Relaxed point defects in CuHgAlBeTe4 (I-4)

Each is one defect in a periodic cell, named by the atoms that it adds and removes. Nearby atoms may have rearranged, and its site needn't be the most stable one. Unless it was free, the lattice is the bulk crystal's, which may come from another functional.

One interstitial H atom (Al6Be6Cu6HHg6Te24, charge +1), loosely relaxed in HSE06:
49
Lattice="3.0159 -9.0478 -6.1307 3.0159 9.0478 -6.1307 9.0478 -3.0159 6.1307" pbc="T T T"
H 6.366 0.315 -10.729
Al 6.038 -3.007 -9.19
Be 9.118 -0.042 -9.085
Al 5.977 3.107 -9.068
Te 4.307 -4.462 -7.783
Te 7.695 -1.534 -7.734
Te 4.353 1.509 -7.745
Hg 6.202 -5.853 -6.382
Cu 9.021 -3.049 -6.096
Hg 6.036 0.007 -6.083
Cu 3.014 3.007 -6.118
Cu 9.055 3.022 -6.102
Hg 12.048 -0.013 -6.045
Hg 6.028 6.042 -6.042
Te 13.548 -4.389 -4.483
Te 4.492 -1.678 -4.474
Te 10.508 -1.705 -4.463
Te 7.576 1.677 -4.472
Te 4.489 4.339 -4.463
Te 4.636 -7.563 -4.353
Te 7.529 -4.39 -4.437
Al 3.006 0.002 -3.065
Be 6.052 3.014 -3.07
Al 9.065 -6.054 -3.032
Be 6.004 -3.003 -3.041
Be 12.046 -3.016 -3.05
Al 9.045 -0.005 -3.042
Be 12.053 3.028 -3.041
Al 9.059 6.027 -3.024
Te 4.74 1.438 -1.655
Te 10.713 -10.534 -1.615
Te 7.397 -7.515 -1.577
Te 4.695 -4.511 -1.572
Te 10.712 -4.538 -1.617
Te 1.368 -1.495 -1.615
Te 7.367 -1.496 -1.625
Te 10.736 1.474 -1.631
Te 7.354 4.551 -1.625
Hg 9.007 2.967 -0.051
Cu 11.987 5.972 -0.07
Cu 12.048 -6.018 0.021
Hg 9.035 -3.011 0.031
Cu 6.039 -0.026 0.027
Te 10.57 -7.351 1.674
Te 7.52 -4.685 1.676
Te 4.563 -1.334 1.693
Te 10.573 -1.335 1.657
Te 7.52 1.329 1.654
Be 9.052 -0.005 3.061

One interstitial H atom (Al6Be6Cu6HHg6Te24, atomic moments summing to 0.5 μB), relaxed in HSE06:
49
Lattice="3.0159 -9.0478 -6.1307 3.0159 9.0478 -6.1307 9.0478 -3.0159 6.1307" pbc="T T T"
Cu 6.055 0.012 -12.121
H 6.115 -0.086 -10.441
Al 6.02 -3.017 -9.209
Te 4.355 -4.483 -7.772
Te 7.694 -1.5 -7.803
Te 4.37 1.536 -7.8
Hg 6.161 -5.871 -6.153
Cu 9.067 -2.966 -6.169
Cu 3.033 -2.996 -6.121
Hg 6.025 0.01 -6.12
Hg 6.024 6.024 -6.084
Te 4.638 -7.575 -4.494
Te 13.471 -4.441 -4.52
Te 4.51 -1.662 -4.464
Te 10.552 -1.656 -4.503
Te 7.57 1.682 -4.491
Te 4.483 4.332 -4.486
Te 7.646 -4.266 -4.434
Be 12.051 -3.003 -3.07
Al 9.064 0.007 -3.07
Be 6.033 3.01 -3.082
Be 6.068 -9.022 -3.049
Al 3.045 -5.989 -3.047
Al 9.065 -6.017 -3.03
Be 6.052 -2.985 -3.044
Al 3.016 0.013 -3.03
Be 12.065 3.039 -3.028
Al 9.062 6.033 -3.017
Te 7.348 4.542 -1.652
Te 10.749 -10.59 -1.57
Te 7.383 -7.498 -1.611
Te 4.71 -4.512 -1.614
Te 10.739 -4.519 -1.619
Te 1.338 -1.464 -1.583
Te 7.384 -1.462 -1.621
Te 4.709 1.498 -1.633
Te 10.721 1.484 -1.634
Hg 9.078 -9.001 0.036
Cu 6.041 -6.015 0.018
Hg 9.037 -3.009 0.023
Cu 5.998 -0.023 0.007
Cu 12.057 -0.021 -0.012
Hg 8.906 2.885 -0.012
Te 10.595 -7.324 1.677
Te 7.524 -4.684 1.676
Te 4.548 -1.355 1.679
Te 10.578 -1.34 1.663
Te 7.456 1.256 1.721
Be 9.058 -0.023 3.104

One interstitial H atom (Al6Be6Cu6HHg6Te24, charge -1), relaxed in HSE06:
49
Lattice="3.0159 -9.0478 -6.1307 3.0159 9.0478 -6.1307 9.0478 -3.0159 6.1307" pbc="T T T"
Be 8.31 -0.78 -9.714
Al 6.362 -2.701 -9.379
Te 4.479 -4.375 -7.892
Te 4.401 1.575 -7.75
Te 7.723 -1.51 -7.5
Hg 6 -5.918 -6.165
Cu 3.1 -3.029 -6.165
Cu 3.032 3.029 -6.109
Cu 9.155 -3.046 -6.013
Hg 5.993 0.109 -6
Te 4.459 -7.691 -4.568
Te 13.55 -4.272 -4.499
Te 4.574 4.322 -4.484
Te 7.608 -4.359 -4.443
Te 4.512 -1.663 -4.441
Te 10.603 -1.608 -4.444
Te 7.633 1.73 -4.436
H 4.42 7.373 -4.293
Al 3.057 -6.036 -3.09
Be 6.094 -2.991 -3.062
Be 12.098 -2.957 -3.035
Al 3.032 0.016 -3.008
Al 9.089 0.025 -3.015
Be 6.074 3.029 -3.033
Al 9.093 -5.991 -2.94
Te 10.706 -10.498 -1.671
Te 7.413 -7.474 -1.674
Te 4.787 -4.592 -1.691
Te 10.796 -4.471 -1.595
Te 1.362 -1.48 -1.586
Te 7.397 -1.458 -1.596
Te 4.71 1.518 -1.603
Te 10.756 1.532 -1.601
Te 7.401 4.575 -1.614
Cu 11.978 -12.002 -0.065
Hg 3.097 -3.14 -0.078
Hg 9.043 -8.913 -0.016
Cu 6.14 -6.029 0.006
Hg 9.08 -2.997 0.045
Cu 6.018 0.019 0.047
Hg 9.033 3.019 0.055
Te 4.496 -1.389 1.62
Te 10.639 -7.332 1.666
Te 7.544 -4.661 1.687
Te 10.609 -1.32 1.682
Te 7.515 1.363 1.689
Be 9.1 -5.995 3.087
Al 6.032 -2.973 3.075
Be 9.106 0.078 3.095
